Relaxed structures: P4/nmm Bi2OS2(001) on Pnnm CaCl2(010)

3 cells of Bi2OS2(001) on 2 of CaCl2(010), with [100] along [001]; the film is strained by +4.9% and +4.7% in the plane and −2.5% along its normal. The learned potential PET-MAD placed the film on the substrate, for up to three pairs of terminations. DFT then relaxed up to 6 Å on each side of the interface, with the rest of the substrate held and the rest of the film rigid, and the same atoms of each slab alone.

The interface (24 Bi, 12 Ca, 24 Cl, 12 O and 24 S atoms), relaxed in r2SCAN+rVV10:
96
Lattice="4.1424 0 0 0 12.407 0 0 0 57.6" pbc="T T F"
Cl 0.005 4.192 6.511
Cl 0.005 10.395 6.511
Ca 2.074 3.147 7.797
Ca 2.074 9.351 7.797
Cl 0.004 1.544 8.752
Cl 0.004 7.747 8.752
Cl 2.073 4.706 10
Cl 2.073 10.91 10
Ca 0 0 10.991
Ca 0 6.204 10.991
Cl 2.071 1.423 12.064
Cl 2.071 7.627 12.064
Cl 0 4.525 13.138
Cl 0 10.728 13.138
Ca 2.071 3.102 14.219
Ca 2.071 9.305 14.219
Cl 0 1.679 15.299
Cl 0 7.882 15.299
Cl 2.071 4.78 16.374
Cl 2.071 10.984 16.374
Ca 0 0 17.454
Ca 0 6.204 17.454
Cl 2.071 1.423 18.535
Cl 2.071 7.627 18.535
Cl 0 4.525 19.61
Cl 0 10.728 19.61
Ca 2.073 9.282 20.645
Ca 2.072 3.128 20.719
Cl 0.003 7.704 21.467
Cl 0.001 1.662 21.698
Cl 2.073 11.036 22.735
Cl 2.081 4.733 23.117
Ca 0.01 6.439 23.84
Ca 0.002 12.381 23.84
Cl 2.081 8.086 24.308
Cl 2.073 1.484 24.71
S 0 10.866 26.672
S 0.016 6.511 26.928
Bi 2.124 8.297 27.309
Bi 2.096 0.102 27.425
Bi 2.098 4.074 27.48
S 0.004 2.359 27.678
S 2.079 8.391 29.815
S 2.022 0.028 29.936
S 2.04 4.404 29.926
Bi 3.871 2.376 31.209
Bi 3.871 6.511 31.209
Bi 3.871 10.647 31.209
O 4.022 0.21 32.399
O 1.948 2.28 32.403
O 4.022 4.346 32.399
O 1.948 6.416 32.403
O 4.022 8.482 32.399
O 1.948 10.551 32.403
Bi 1.8 0.316 33.595
Bi 1.8 4.451 33.595
Bi 1.8 8.587 33.595
S 4.096 2.228 34.903
S 4.096 6.364 34.903
S 4.096 10.5 34.903
Bi 0.024 2.201 37.397
Bi 0.024 6.337 37.397
Bi 0.024 10.472 37.397
S 1.858 0.232 37.672
S 1.858 4.368 37.672
S 1.858 8.504 37.672
S 3.94 2.313 40.714
S 3.94 6.449 40.714
S 3.94 10.585 40.714
Bi 2.09 0.127 40.991
Bi 2.09 4.263 40.991
Bi 2.09 8.398 40.991
S 2.022 0.157 43.483
S 2.022 4.293 43.483
S 2.022 8.429 43.483
Bi 3.871 2.376 44.784
Bi 3.871 6.511 44.784
Bi 3.871 10.647 44.784
O 4.022 0.21 45.974
O 1.948 2.28 45.978
O 4.022 4.346 45.974
O 1.948 6.416 45.978
O 4.022 8.482 45.974
O 1.948 10.551 45.978
Bi 1.8 0.316 47.17
Bi 1.8 4.451 47.17
Bi 1.8 8.587 47.17
S 4.109 2.216 48.454
S 4.109 6.351 48.454
S 4.109 10.487 48.454
Bi 0.215 2.156 50.915
Bi 0.215 6.292 50.915
Bi 0.215 10.427 50.915
S 1.938 0.129 51.08
S 1.938 4.265 51.08
S 1.938 8.401 51.08

The strained slab of P4/nmm Bi2OS2(001) alone (24 Bi, 12 O and 24 S atoms), relaxed in r2SCAN+rVV10:
60
Lattice="4.1424 0 0 0 12.407 0 0 0 38.4" pbc="T T F"
S 3.994 2.193 7.306
S 3.995 6.327 7.307
S 3.995 10.462 7.307
Bi 2.276 0.098 7.48
Bi 2.274 4.233 7.48
Bi 2.275 8.368 7.479
S 2.036 0.148 9.941
S 2.035 4.284 9.941
S 2.036 8.419 9.941
Bi 3.87 2.372 11.223
Bi 3.87 6.508 11.223
Bi 3.87 10.643 11.223
O 4.022 0.207 12.413
O 1.947 2.276 12.417
O 4.022 4.342 12.413
O 1.947 6.412 12.417
O 4.022 8.478 12.413
O 1.947 10.548 12.417
Bi 1.8 0.312 13.609
Bi 1.8 4.448 13.609
Bi 1.8 8.584 13.609
S 4.095 2.225 14.917
S 4.095 6.36 14.917
S 4.095 10.496 14.917
Bi 0.023 2.197 17.41
Bi 0.023 6.333 17.41
Bi 0.023 10.469 17.41
S 1.857 0.229 17.686
S 1.857 4.364 17.686
S 1.857 8.5 17.686
S 3.939 2.31 20.728
S 3.939 6.445 20.728
S 3.939 10.581 20.728
Bi 2.089 0.123 21.005
Bi 2.089 4.259 21.005
Bi 2.089 8.395 21.005
S 2.022 0.154 23.497
S 2.022 4.29 23.497
S 2.022 8.425 23.497
Bi 3.87 2.372 24.798
Bi 3.87 6.508 24.798
Bi 3.87 10.643 24.798
O 4.022 0.207 25.988
O 1.947 2.276 25.992
O 4.022 4.342 25.988
O 1.947 6.412 25.992
O 4.022 8.478 25.988
O 1.947 10.548 25.992
Bi 1.8 0.312 27.184
Bi 1.8 4.448 27.184
Bi 1.8 8.584 27.184
S 4.108 2.212 28.468
S 4.108 6.348 28.468
S 4.108 10.483 28.468
Bi 0.214 2.152 30.929
Bi 0.214 6.288 30.929
Bi 0.214 10.424 30.929
S 1.937 0.126 31.094
S 1.937 4.261 31.094
S 1.937 8.397 31.094
